Relaxed point defects in HgZn3O4 (Pmn21)

Each is one defect in a periodic cell, named by the atoms that it adds and removes. Nearby atoms may have rearranged, and its site needn't be the most stable one. Unless it was free, the lattice is the bulk crystal's, which may come from another functional.

One O vacancy (Hg8O31Zn24, charge +2), relaxed in r2SCAN:
63
Lattice="6.6775 5.7771 -5.4115 6.6775 -5.7771 -5.4115 -6.6775 5.7771 -5.4115" pbc="T T T"
O 5.135 3.764 -14.3
O 8.193 3.782 -14.304
Zn 6.652 4.717 -13.542
O 1.809 1.995 -11.595
O 4.845 2.008 -11.596
O 8.498 2.029 -11.606
O 6.683 4.59 -11.583
O 1.832 7.809 -11.594
Zn 1.744 3.867 -11.278
O 3.353 4.871 -11.18
Zn 5.017 3.818 -10.866
Zn 8.372 3.851 -10.873
Zn 3.336 1.014 -10.848
Hg 6.69 1.03 -10.757
Zn 9.999 1.055 -10.83
Zn 3.334 6.821 -10.846
Zn 1.68 9.623 -10.845
O 5.174 -2.019 -8.887
O 8.205 -2.041 -8.851
O 3.318 1.222 -8.884
O 10.033 1.232 -8.87
O -1.377 3.743 -8.898
O 5.154 3.729 -8.898
O 8.197 3.739 -8.918
O 3.316 6.974 -8.871
O -0.008 6.737 -8.559
O -0.012 0.89 -8.548
O 6.673 0.913 -8.5
Zn 6.674 -1.015 -8.155
Hg 10.026 -0.88 -8.179
Hg 3.358 -1.002 -8.088
Zn 5.002 1.92 -8.123
Zn 8.34 1.942 -8.13
Zn -1.64 1.951 -8.122
Zn 6.707 4.707 -8.126
Hg 3.576 4.955 -8.052
Zn -1.7 7.747 -8.136
Zn 1.645 7.751 -8.138
Zn 1.687 1.533 -7.98
Zn -0.289 4.966 -7.963
O 4.839 -3.743 -6.177
O 6.692 -1.173 -6.162
O -1.822 2.031 -6.178
O 4.814 2.026 -6.179
O 6.666 4.563 -6.167
O 1.801 2.009 -6.144
O 0.01 4.61 -6.124
O 3.365 -0.899 -5.815
O -3.33 4.866 -5.839
O 3.312 4.877 -5.842
Hg 6.637 -4.86 -5.441
Zn 5.022 -1.937 -5.433
Zn 3.341 1.026 -5.377
Hg 6.669 0.995 -5.448
Zn -1.685 3.836 -5.42
Zn 1.672 3.829 -5.415
Zn 4.991 3.827 -5.428
Hg -0.068 0.915 -5.348
O 3.337 1.142 -3.426
O -0.032 0.875 -3.085
Zn 1.647 1.881 -2.756
Hg 3.319 -1.011 -2.704
Zn -1.659 1.967 -2.713

One Hg vacancy (Hg7O32Zn24, charge -2), relaxed in r2SCAN:
63
Lattice="6.6775 5.7771 -5.4115 6.6775 -5.7771 -5.4115 -6.6775 5.7771 -5.4115" pbc="T T T"
O 5.153 3.737 -14.304
O 8.207 3.738 -14.304
Zn 6.68 4.761 -13.601
Hg 3.326 4.812 -13.507
O 4.844 1.981 -11.578
O 8.513 1.98 -11.579
O 1.848 2.06 -11.628
O 6.678 4.49 -11.608
O 1.846 7.811 -11.583
O 3.336 4.875 -11.221
Zn 1.64 3.78 -10.856
Zn 4.989 3.813 -10.856
Zn 8.368 3.812 -10.858
Zn 1.637 9.679 -10.864
Zn 3.24 1.035 -10.848
Hg 6.678 0.955 -10.808
Zn 10.117 1.035 -10.849
Hg 0.001 6.795 -10.818
Zn 3.357 6.815 -10.831
O 5.184 -2.028 -8.886
O 8.177 -2.028 -8.885
O 3.353 1.178 -8.87
O 10.007 1.178 -8.872
O -1.518 3.769 -8.887
O 1.523 3.769 -8.886
O 5.171 3.757 -8.899
O 8.184 3.756 -8.9
O 3.359 6.966 -8.867
O 6.679 0.913 -8.509
O 0.002 6.686 -8.516
O 0.002 0.894 -8.314
Zn -1.63 1.914 -8.204
Zn 1.635 1.914 -8.202
Hg 3.359 -0.967 -8.095
Zn 6.68 -1.028 -8.107
Zn 5.012 1.956 -8.126
Zn 8.347 1.955 -8.127
Zn 0.002 4.745 -8.129
Hg -3.352 4.829 -8.102
Hg 3.352 4.83 -8.101
Zn 6.678 4.787 -8.088
Zn -1.678 7.71 -8.126
Zn 1.682 7.711 -8.128
O 4.831 -3.717 -6.218
O 4.834 2.033 -6.171
O -1.857 2.052 -6.218
O 1.86 2.053 -6.215
O 6.678 4.527 -6.201
O 0.002 4.588 -6.162
O 6.679 -1.122 -6.142
O 3.343 -0.902 -5.809
O -3.326 4.869 -5.812
O 3.33 4.869 -5.812
Hg 0.001 0.91 -5.563
Zn 5.043 3.901 -5.452
Zn 5.039 -1.996 -5.445
Zn 3.323 1.038 -5.419
Zn -1.676 3.827 -5.427
Zn 1.68 3.828 -5.426
O 3.323 1.189 -3.455
O 0.002 0.892 -3.273
Zn -1.596 1.909 -2.683
Zn 1.6 1.909 -2.682

One Zn vacancy (Hg8O32Zn23, charge -2), loosely relaxed in r2SCAN:
63
Lattice="6.6775 5.7771 -5.4115 6.6775 -5.7771 -5.4115 -6.6775 5.7771 -5.4115" pbc="T T T"
O 8.207 3.694 -14.274
Zn 6.635 4.594 -13.531
O 1.823 2.011 -11.694
O 8.539 2.018 -11.569
O 4.872 2.07 -11.592
O 6.675 4.56 -11.564
O 1.837 7.782 -11.541
O 3.371 4.876 -11.306
Zn 1.693 3.872 -10.974
Zn 3.362 1.049 -10.867
Zn 10.11 1.046 -10.86
Hg 6.686 0.969 -10.813
Zn 8.354 3.834 -10.821
Zn 5.002 3.873 -10.779
Zn 1.659 9.62 -10.834
Hg 0.043 6.661 -10.716
Zn 3.357 6.775 -10.742
Hg 0.329 1.155 -10.42
O 1.402 3.913 -9.085
O 3.547 1.183 -8.97
O 9.906 1.233 -8.897
O -1.565 3.753 -8.9
O 8.126 3.764 -8.867
O -1.548 9.419 -8.934
O 5.067 -2.029 -8.83
O 8.183 -1.963 -8.846
O 5.17 3.809 -8.829
O 3.362 6.846 -8.797
O -0.435 0.657 -8.56
O 6.697 0.901 -8.536
O 0.001 6.669 -8.445
Zn 6.597 -1.033 -8.162
Hg 10.096 -0.895 -8.194
Hg 3.181 -0.72 -8.122
Zn -1.79 1.968 -8.114
Zn 5.067 1.971 -8.116
Zn 8.288 1.963 -8.084
Hg 3.145 4.497 -8.052
Zn -0.034 4.685 -8.094
Zn 6.657 4.866 -8.092
Zn -1.681 7.663 -8.122
Zn 1.729 7.652 -8.115
O 4.972 -3.8 -6.154
O 6.641 -1.171 -6.205
O -1.872 2.032 -6.154
O 4.953 2.016 -6.158
O 1.953 2.101 -6.054
O -0.03 4.582 -6.125
O 6.727 4.683 -6.138
O 3.338 -0.92 -5.81
Hg 0.144 1.033 -5.759
O -3.352 4.873 -5.834
O 3.388 4.885 -5.812
Zn 4.991 -1.981 -5.472
Zn 5.08 3.875 -5.476
Zn 3.408 1.036 -5.432
Zn -1.712 3.827 -5.359
Zn 1.692 3.879 -5.399
O 3.334 1.15 -3.441
O -0.014 0.935 -3.281
Zn 1.605 1.933 -2.86
Hg 3.284 -0.971 -2.694
Zn -1.647 1.894 -2.707

One interstitial O atom (Hg8O33Zn24, charge -2), loosely relaxed in r2SCAN:
65
Lattice="6.6775 5.7771 -5.4115 6.6775 -5.7771 -5.4115 -6.6775 5.7771 -5.4115" pbc="T T T"
Zn 6.65 4.645 -13.537
Hg 3.316 4.891 -13.488
O 1.86 7.941 -11.78
O 8.579 2.028 -11.674
O 6.699 4.58 -11.575
O 1.824 2.13 -11.542
O 4.729 2.104 -11.463
O 3.419 4.884 -11.282
Hg 6.648 0.884 -10.963
Zn 10.021 0.992 -10.914
Zn 8.369 3.788 -10.896
Zn 1.651 9.616 -10.881
Zn 5.024 3.881 -10.787
Zn 1.616 4.053 -10.771
Zn 3.114 6.811 -10.772
Hg 0.096 1.011 -10.749
Zn 3.279 1.063 -10.75
O 1.363 5.991 -9.834
O 10.025 1.196 -8.952
O 8.229 -2.015 -8.922
O -1.469 3.74 -8.907
O 8.196 3.808 -8.944
O 1.46 9.412 -8.928
O -1.565 9.501 -8.912
O 3.334 1.052 -8.779
O 1.547 3.547 -8.812
O 5.173 3.761 -8.824
O 3.534 7.016 -8.8
O 6.674 0.922 -8.693
O -0.04 0.817 -8.477
Zn 8.329 1.958 -8.254
Zn 1.609 7.506 -8.252
Zn 6.694 -1.005 -8.209
Zn 5.003 1.911 -8.213
Zn 0.093 4.777 -8.208
Hg 3.255 4.882 -8.207
Hg 3.3 -1.153 -8.119
Zn -1.68 1.929 -8.14
Hg -3.292 4.769 -8.092
Zn 6.698 4.756 -8.106
Zn 1.654 1.793 -8.041
Zn -1.778 7.765 -8.011
O -0.195 6.692 -7.886
O 6.616 -1.287 -6.314
O -1.934 1.973 -6.191
O 4.821 2.008 -6.215
O 0.001 4.402 -6.211
O 4.91 -3.81 -6.143
O 1.807 1.905 -6.097
O 6.641 4.637 -6.14
O 3.312 4.828 -5.865
O 3.364 -0.942 -5.834
O -3.362 4.913 -5.808
Zn 5.032 -1.965 -5.458
Zn -1.708 3.809 -5.49
Zn 1.675 3.772 -5.469
Zn 4.969 3.867 -5.452
Hg -0.153 0.957 -5.39
Zn 3.326 0.957 -5.373
Hg 6.48 1.065 -5.409
O -1.488 3.752 -3.537
O 3.319 1.16 -3.422
O 0.093 0.907 -3.106
Zn -1.524 1.977 -2.672
Zn 1.693 1.992 -2.672

One interstitial O atom (Hg8O33Zn24, charge -1, atomic moments summing to 0.9 μB), loosely relaxed in r2SCAN:
65
Lattice="6.6775 5.7771 -5.4115 6.6775 -5.7771 -5.4115 -6.6775 5.7771 -5.4115" pbc="T T T"
Zn 6.664 4.663 -13.545
Hg 3.32 4.889 -13.484
O 1.841 7.896 -11.754
O 8.554 2.011 -11.654
O 6.683 4.567 -11.582
O 1.823 2.119 -11.547
O 4.751 2.075 -11.502
O 3.369 4.883 -11.247
Hg 6.644 0.891 -10.963
Zn 10.032 1.001 -10.896
Zn 8.361 3.796 -10.892
Zn 1.656 9.606 -10.885
Hg 0.082 0.986 -10.765
Zn 3.27 1.04 -10.779
Zn 5.004 3.876 -10.807
Zn 1.607 4.009 -10.766
Zn 3.124 6.815 -10.762
O 1.306 6.057 -9.739
O 5.197 -2.019 -8.93
O 8.232 -2.018 -8.907
O 10.031 1.193 -8.937
O -1.462 3.741 -8.901
O 5.176 3.757 -8.852
O 8.197 3.789 -8.939
O 1.474 9.425 -8.927
O -1.555 9.509 -8.914
O 3.336 1.064 -8.813
O 1.559 3.565 -8.815
O 3.536 7.008 -8.81
O 6.679 0.918 -8.7
O -0.034 0.831 -8.487
Zn 6.704 -1.005 -8.19
Zn 5.004 1.911 -8.235
Zn 8.334 1.948 -8.244
Zn 0.099 4.728 -8.183
Hg 3.293 4.862 -8.177
Zn 1.67 7.557 -8.229
Hg 3.314 -1.122 -8.118
Zn 1.663 1.795 -8.059
Zn -1.674 1.927 -8.133
Zn 6.701 4.748 -8.117
Hg -3.301 4.762 -8.106
Zn -1.772 7.769 -8.055
O -0.153 6.687 -7.913
O 6.635 -1.242 -6.28
O 4.907 -3.797 -6.15
O -1.94 1.967 -6.179
O 4.79 2.02 -6.238
O -0.009 4.45 -6.186
O 6.645 4.618 -6.15
O 1.788 1.923 -6.112
O 3.303 4.838 -5.858
O 3.358 -0.945 -5.833
O -3.359 4.895 -5.822
Zn 5.035 -1.959 -5.456
Zn -1.714 3.797 -5.465
Zn 1.67 3.777 -5.452
Zn 4.963 3.874 -5.456
Hg -0.145 0.943 -5.393
Zn 3.299 0.961 -5.388
Hg 6.452 1.086 -5.444
O 3.329 1.156 -3.435
O 0.093 0.9 -3.111
Zn -1.516 1.975 -2.678
Zn 1.695 1.979 -2.68

One interstitial Hg atom (Hg9O32Zn24, charge +2), loosely relaxed in r2SCAN:
65
Lattice="6.6775 5.7771 -5.4115 6.6775 -5.7771 -5.4115 -6.6775 5.7771 -5.4115" pbc="T T T"
Zn 6.461 4.739 -13.522
O 4.918 2.075 -11.655
O 1.766 2.062 -11.614
O 8.565 2.097 -11.626
O 6.615 4.627 -11.598
O 1.782 7.663 -11.618
O 3.374 4.905 -11.255
Zn 3.38 1.101 -11.108
Zn 1.606 9.484 -11.073
Zn 1.774 3.878 -10.87
Hg 0.091 0.784 -10.836
Hg 6.738 1.05 -10.821
Zn 10.042 1.071 -10.832
Zn 8.2 3.831 -10.797
Zn 4.977 3.851 -10.838
Zn 3.323 6.809 -10.787
O 3.27 1.464 -9.027
O -1.623 9.548 -8.964
O 1.32 9.478 -9.019
Hg 2.418 -0.366 -8.915
O 10.017 1.216 -8.879
O 5.122 3.75 -8.902
O 1.417 3.91 -8.941
O 5.157 -2.057 -8.817
O 8.135 3.68 -8.85
O 3.352 6.987 -8.836
O -1.459 3.731 -8.702
O -0.048 0.933 -8.532
O 6.618 0.886 -8.546
O 0.011 6.745 -8.533
Zn 6.766 -1.01 -8.171
Zn 5 1.943 -8.161
Zn 8.307 1.865 -8.153
Zn 6.64 4.72 -8.174
Zn 1.683 7.728 -8.152
Zn -1.648 7.757 -8.193
Hg 9.965 -0.909 -8.109
Zn 1.505 2.174 -8.129
Hg 3.328 4.817 -8.115
Zn -1.73 1.908 -8.011
Zn -0.017 4.872 -8.001
Hg 4.107 -1.452 -7.14
O 4.936 -3.775 -6.177
O 6.729 -1.196 -6.185
O 4.795 2.007 -6.221
O 1.775 2.137 -6.22
O 6.602 4.534 -6.221
O -1.858 2.069 -6.082
O -0.082 4.664 -6.064
O -3.432 4.892 -5.89
O 3.292 4.931 -5.855
O 3.111 -0.773 -5.55
Hg 0.011 0.987 -5.451
Zn 4.906 3.838 -5.493
Hg 6.567 0.935 -5.383
Zn 3.245 1.182 -5.378
Zn -1.775 3.907 -5.412
Zn 1.634 3.934 -5.444
Zn 5.622 -2.323 -5.087
O 1.522 3.743 -3.509
O 3.333 1.226 -3.416
O 0.052 0.853 -3.161
Hg 3.299 -0.952 -2.901
Zn -1.59 1.784 -2.764
Zn 1.635 1.952 -2.748

One interstitial Zn atom (Hg8O32Zn25, charge +2), loosely relaxed in r2SCAN:
65
Lattice="6.6775 5.7771 -5.4115 6.6775 -5.7771 -5.4115 -6.6775 5.7771 -5.4115" pbc="T T T"
O 8.22 3.832 -14.328
O 5.173 3.701 -14.247
Zn 6.674 4.76 -13.578
Hg 3.336 4.749 -13.519
O 1.799 1.956 -11.608
O 4.871 1.958 -11.607
O 8.529 2.007 -11.588
O 6.77 4.624 -11.625
O 1.837 7.742 -11.546
O 3.335 4.698 -11.077
Zn 1.483 3.77 -11.012
Zn 5.187 3.772 -11.01
Hg 6.698 0.87 -10.859
Zn 3.336 0.988 -10.871
Zn 3.336 6.679 -10.87
Zn 1.691 9.583 -10.873
Zn 8.381 3.837 -10.836
Hg 0.02 6.709 -10.751
Zn 10.012 1.218 -10.585
Zn 3.334 3.57 -9.208
O 1.484 3.681 -8.959
O 5.185 3.687 -8.955
O 5.13 -1.943 -8.916
O 3.335 1.431 -8.915
O -1.499 3.749 -8.886
O 8.168 3.747 -8.886
O 3.338 7.029 -8.904
O 8.176 -2.075 -8.837
O 10.012 1.154 -8.694
O -0.07 0.888 -8.575
O 6.738 0.888 -8.577
O 0.042 6.669 -8.485
Zn 6.677 -1.016 -8.166
Hg 3.335 -0.841 -8.131
Zn 1.529 1.853 -8.082
Zn 5.141 1.857 -8.082
Zn -1.647 1.965 -8.08
Zn 8.314 1.962 -8.079
Zn 0.033 4.727 -8.131
Zn 6.642 4.729 -8.129
Hg -3.344 4.79 -8.107
Zn -1.671 7.638 -8.148
Zn 1.599 7.845 -8.143
Hg 3.34 5.57 -7.505
O 4.818 -3.77 -6.177
O 6.577 -1.154 -6.213
O 1.811 1.969 -6.172
O 4.861 1.968 -6.171
O 0.013 4.514 -6.178
O 6.658 4.514 -6.177
O -1.844 1.967 -6.135
O 3.334 -0.918 -5.873
O -3.342 4.852 -5.82
O 3.337 4.807 -5.627
Zn -1.698 3.807 -5.461
Hg 6.648 -4.906 -5.444
Zn 4.964 -1.939 -5.424
Zn 3.336 0.997 -5.423
Zn 1.63 3.743 -5.378
Zn 5.042 3.741 -5.376
Hg -0.027 0.934 -5.342
O 3.336 1.147 -3.469
O -0.047 0.891 -3.076
Zn 1.664 1.861 -2.737
Zn -1.601 2.07 -2.732

O in place of one Hg atom (Hg7O33Zn24, charge -2), loosely relaxed in r2SCAN:
64
Lattice="6.6775 5.7771 -5.4115 6.6775 -5.7771 -5.4115 -6.6775 5.7771 -5.4115" pbc="T T T"
O 5.123 3.731 -14.293
Zn 6.664 4.727 -13.594
O 1.787 1.344 -11.763
O 4.773 1.991 -11.578
O 8.489 1.975 -11.584
O 6.657 4.429 -11.608
O 1.828 7.784 -11.572
O 3.299 4.84 -11.269
Zn 1.63 9.68 -10.88
Zn 3.391 0.857 -10.794
Hg 6.662 0.992 -10.806
Zn 10.095 1.064 -10.83
Zn 4.963 3.82 -10.848
Zn 8.355 3.803 -10.845
Zn 3.336 6.783 -10.827
Hg -0.042 6.871 -10.768
O 1.122 2.138 -10.681
Zn 1.617 4.002 -10.731
O 8.146 -2.065 -8.859
O 5.167 -2.027 -8.856
O 3.361 1.125 -8.866
O 9.983 1.218 -8.859
O 5.149 3.748 -8.901
O -1.488 3.755 -8.875
O 8.168 3.761 -8.891
O 3.318 6.94 -8.873
O 1.516 9.509 -8.908
O 1.542 3.926 -8.75
O 6.661 0.921 -8.522
Zn 1.564 1.94 -8.461
O -0.054 6.715 -8.474
Hg 9.982 -0.924 -8.17
O -0.035 0.86 -8.22
Zn -1.645 1.916 -8.173
Zn 6.659 -1.012 -8.102
Zn 4.987 1.949 -8.119
Zn 8.311 1.969 -8.106
Zn 6.665 4.797 -8.094
Zn -1.744 7.716 -8.122
Zn 1.662 7.703 -8.132
Hg 3.327 -1.009 -8.027
Zn -0.04 4.786 -8.046
Hg 3.422 4.843 -7.984
O 4.765 -3.695 -6.261
O 1.872 2.076 -6.322
O -1.866 1.988 -6.193
O 4.797 2.039 -6.173
O 6.649 4.458 -6.221
O 6.655 -1.043 -6.141
O -0.026 4.604 -6.089
O -3.287 4.732 -5.85
O 3.341 -0.922 -5.764
O 3.304 4.884 -5.71
Hg 0.078 0.89 -5.65
Zn 3.276 1.033 -5.467
Zn 5.095 -2.026 -5.434
Zn -1.656 3.738 -5.391
Zn 1.655 3.793 -5.44
Zn 5.019 3.893 -5.436
O 3.283 1.182 -3.489
O -0.071 0.868 -3.353
Zn 1.544 1.872 -2.787
Hg 3.335 -0.959 -2.727
Zn -1.633 1.894 -2.715

O in place of one Hg atom (Hg7O33Zn24, charge -4), loosely relaxed in r2SCAN:
64
Lattice="6.6775 5.7771 -5.4115 6.6775 -5.7771 -5.4115 -6.6775 5.7771 -5.4115" pbc="T T T"
Zn 6.677 4.511 -13.452
Hg 3.311 4.814 -13.474
O 1.977 2.104 -11.825
O 4.784 1.883 -11.592
O 8.578 1.883 -11.592
O 1.813 7.768 -11.608
O 6.681 4.116 -11.523
O 3.336 4.848 -11.245
Zn 4.902 3.734 -10.854
Zn 8.461 3.736 -10.855
Zn 3.4 6.796 -10.949
Zn 1.61 9.615 -10.866
Zn 3.16 1.013 -10.838
Hg 6.679 1.043 -10.841
Zn 10.2 1.008 -10.839
Hg 0.006 6.688 -10.807
Zn 1.399 3.512 -10.693
O 0 2.246 -9.722
O 5.188 -1.969 -8.969
O 8.169 -1.969 -8.974
O 3.386 7.016 -8.99
O 3.255 1.199 -8.878
O 10.103 1.198 -8.88
O 5.168 3.719 -8.9
O 8.192 3.722 -8.9
O -1.547 9.469 -8.903
O 1.548 9.47 -8.903
O -1.656 4.018 -8.78
O 1.656 4.012 -8.785
O 6.68 0.937 -8.532
O 0.003 6.75 -8.52
Zn -1.427 1.964 -8.305
Zn 1.427 1.959 -8.3
Zn 8.402 1.921 -8.151
Hg 3.365 -0.961 -8.068
Zn 6.679 -1.003 -8.148
Zn 4.958 1.92 -8.15
Zn 6.679 4.743 -8.132
Zn 0.002 4.786 -8.132
Hg 3.468 4.946 -8.062
Zn -1.732 7.669 -8.14
Zn 1.737 7.67 -8.139
O -0.002 0.605 -7.726
O 4.709 -3.675 -6.406
O -1.888 2.12 -6.314
O 1.891 2.112 -6.311
O 6.675 -1.158 -6.202
O 4.871 1.988 -6.196
O 6.678 4.525 -6.236
O 0.003 4.647 -6.162
O 3.358 -0.936 -5.833
O -3.393 4.859 -5.764
O 3.397 4.855 -5.771
Hg -0.001 0.78 -5.558
Zn 3.286 1.013 -5.539
Zn 1.694 3.847 -5.52
Zn 5.07 3.835 -5.455
Zn -1.687 3.851 -5.514
Zn 5.258 -2.246 -5.279
O 3.296 1.236 -3.581
O 0.001 0.876 -3.386
Zn -1.598 1.968 -2.829
Zn 1.602 1.969 -2.835
Hg 3.209 -0.829 -2.64

O in place of one Hg atom (Hg7O33Zn24, charge -1, atomic moments summing to 0.9 μB), loosely relaxed in r2SCAN:
64
Lattice="6.6775 5.7771 -5.4115 6.6775 -5.7771 -5.4115 -6.6775 5.7771 -5.4115" pbc="T T T"
O 5.132 3.711 -14.296
Zn 6.666 4.736 -13.616
O 1.797 1.449 -11.76
O 4.735 1.97 -11.579
O 8.512 1.989 -11.59
O 6.634 4.419 -11.625
O 1.822 7.772 -11.579
O 3.279 4.831 -11.254
Zn 4.943 3.8 -10.858
Zn 8.335 3.811 -10.851
Zn 1.62 9.652 -10.876
Hg 6.681 1 -10.818
Zn 10.115 1.075 -10.833
O 1.132 2.114 -10.799
Zn 3.34 6.79 -10.83
Hg -0.062 6.901 -10.755
Zn 3.465 0.795 -10.731
Zn 1.558 4.133 -10.704
O 5.166 -2.032 -8.864
O 9.991 1.224 -8.865
O 5.139 3.741 -8.91
O -1.484 3.751 -8.886
O 8.152 3.753 -8.898
O 3.324 6.943 -8.877
O 1.51 9.495 -8.909
O 8.153 -2.032 -8.84
O 3.34 1.134 -8.84
O 1.544 3.85 -8.788
O 6.652 0.929 -8.533
O -0.04 6.687 -8.471
O -0.002 0.871 -8.288
Zn 1.613 1.932 -8.263
Hg 10.017 -0.916 -8.158
Zn -1.624 1.905 -8.2
Zn 6.643 -0.996 -8.11
Zn 4.992 1.951 -8.116
Zn 8.315 1.959 -8.116
Zn -0.031 4.756 -8.051
Zn 6.648 4.774 -8.097
Zn -1.728 7.696 -8.123
Zn 1.662 7.694 -8.134
Hg 3.319 -1.042 -8.027
Hg 3.424 4.853 -7.991
O 4.847 -3.723 -6.221
O -1.865 1.987 -6.214
O 1.842 2.069 -6.229
O 4.785 2.066 -6.173
O 6.667 4.536 -6.204
O 6.623 -1.044 -6.146
O -0.024 4.597 -6.099
O 3.323 -0.912 -5.769
O -3.306 4.729 -5.849
O 3.31 4.893 -5.731
Hg 0.02 0.848 -5.636
Zn 5.041 -2.004 -5.442
Zn 3.297 1.033 -5.442
Zn -1.658 3.733 -5.403
Zn 1.663 3.831 -5.42
Zn 5.037 3.924 -5.437
O 3.288 1.16 -3.462
O -0.066 0.867 -3.317
Zn 1.542 1.88 -2.933
Hg 3.333 -1.007 -2.733
Zn -1.639 1.9 -2.698

O in place of one Hg atom (Hg7O33Zn24, charge -3, atomic moments summing to 0.9 μB), loosely relaxed in r2SCAN:
64
Lattice="6.6775 5.7771 -5.4115 6.6775 -5.7771 -5.4115 -6.6775 5.7771 -5.4115" pbc="T T T"
Zn 6.677 4.556 -13.505
Hg 3.302 4.808 -13.463
O 2.004 2.127 -11.796
O 4.844 1.914 -11.593
O 8.518 1.913 -11.592
O 1.832 7.786 -11.603
O 6.678 4.313 -11.538
O 3.326 4.843 -11.222
Zn 3.215 1.02 -10.854
Zn 10.146 1.016 -10.853
Zn 4.932 3.751 -10.858
Zn 8.423 3.75 -10.859
Zn 3.387 6.793 -10.92
Zn 1.621 9.641 -10.867
Hg 6.68 0.963 -10.788
Zn 1.491 3.587 -10.722
O 0.005 2.066 -9.75
O 5.188 -1.988 -8.956
O 8.172 -1.988 -8.958
O 3.375 6.998 -8.961
O 3.287 1.186 -8.889
O 10.076 1.184 -8.889
O 5.176 3.72 -8.905
O 8.185 3.721 -8.906
O -1.553 9.486 -8.901
O 1.553 9.485 -8.9
O -1.623 3.946 -8.806
O 1.623 3.942 -8.796
O 6.682 0.91 -8.494
O 0.002 6.729 -8.54
Zn -1.493 1.957 -8.314
Zn 1.5 1.951 -8.307
Hg 3.375 -0.967 -8.063
Zn 6.681 -1.038 -8.117
Zn 4.972 1.925 -8.144
Zn 8.392 1.925 -8.145
Zn -0.001 4.787 -8.131
Zn 6.68 4.754 -8.121
Hg 3.457 4.919 -8.087
Zn -1.711 7.678 -8.143
Zn 1.716 7.677 -8.142
O 0.002 0.678 -7.879
O 4.682 -3.654 -6.381
O -1.866 2.08 -6.299
O 1.871 2.076 -6.294
O 6.674 -1.187 -6.157
O 4.853 2.005 -6.191
O 6.678 4.521 -6.227
O 0.002 4.611 -6.171
O 3.353 -0.935 -5.816
O -3.367 4.862 -5.795
O 3.371 4.861 -5.801
Hg -0.001 0.847 -5.574
Zn 3.298 1.015 -5.506
Zn -1.689 3.83 -5.499
Zn 1.695 3.83 -5.502
Zn 5.058 3.863 -5.456
Hg 6.684 0.945 -5.424
Zn 5.15 -2.163 -5.328
O 3.309 1.217 -3.548
O 0.003 0.88 -3.343
Zn -1.598 1.948 -2.802
Zn 1.604 1.948 -2.806
Hg 3.222 -0.859 -2.667

O in place of one Zn atom (Hg8O33Zn23, charge -2), loosely relaxed in r2SCAN:
64
Lattice="6.6775 5.7771 -5.4115 6.6775 -5.7771 -5.4115 -6.6775 5.7771 -5.4115" pbc="T T T"
O 8.164 3.71 -14.282
Zn 6.595 4.589 -13.499
O 1.781 1.947 -11.751
O 8.556 2.022 -11.574
O 4.839 2.06 -11.534
O 6.689 4.532 -11.537
O 1.809 7.742 -11.536
O 3.399 4.834 -11.304
Zn 3.327 0.999 -10.964
Hg 6.705 0.971 -10.862
Zn 10.107 1.019 -10.871
Zn 1.749 3.72 -10.871
Zn 8.361 3.817 -10.786
Zn 1.631 9.574 -10.842
Zn 5.013 3.863 -10.733
Zn 3.324 6.722 -10.719
Hg 0.099 6.51 -10.612
Hg 0.303 1.105 -10.409
O 1.381 4.667 -9.257
O 3.6 1.175 -8.972
O 2.56 2.264 -9.028
O 8.18 -1.975 -8.876
O 9.889 1.231 -8.913
O -1.534 3.732 -8.867
O -1.601 9.464 -8.92
O 5.067 -2.002 -8.824
O 5.198 3.793 -8.789
O 8.133 3.756 -8.833
O 3.363 6.924 -8.793
O 6.685 0.874 -8.57
O -0.43 0.664 -8.514
O -0.092 6.78 -8.329
Zn 6.631 -1.049 -8.14
Hg 10.029 -0.877 -8.139
Zn -1.818 1.943 -8.101
Zn 8.275 1.937 -8.073
Zn -0.08 4.765 -8.056
Zn 6.664 4.883 -8.078
Zn 1.693 7.639 -8.13
Zn -1.76 7.735 -8.082
Hg 3.198 -0.898 -8.049
Zn 5.173 2 -8.042
Hg 3.144 4.5 -8.039
O 6.668 -1.267 -6.22
O 4.974 -3.825 -6.148
O -1.897 1.995 -6.141
O 5.01 1.966 -6.105
O -0.036 4.543 -6.116
O 6.716 4.675 -6.13
O 1.967 2.043 -5.991
O 3.368 -0.943 -5.773
Hg 0.13 1.034 -5.783
O -3.36 4.833 -5.792
O 3.384 4.856 -5.812
Zn 5.078 3.849 -5.459
Zn 5.032 -2.017 -5.442
Zn 3.449 1.011 -5.396
Zn -1.713 3.78 -5.357
Zn 1.698 3.846 -5.418
O 3.319 1.12 -3.411
O -0.038 0.931 -3.309
Zn 1.579 1.927 -2.901
Hg 3.294 -0.998 -2.682
Zn -1.644 1.894 -2.7
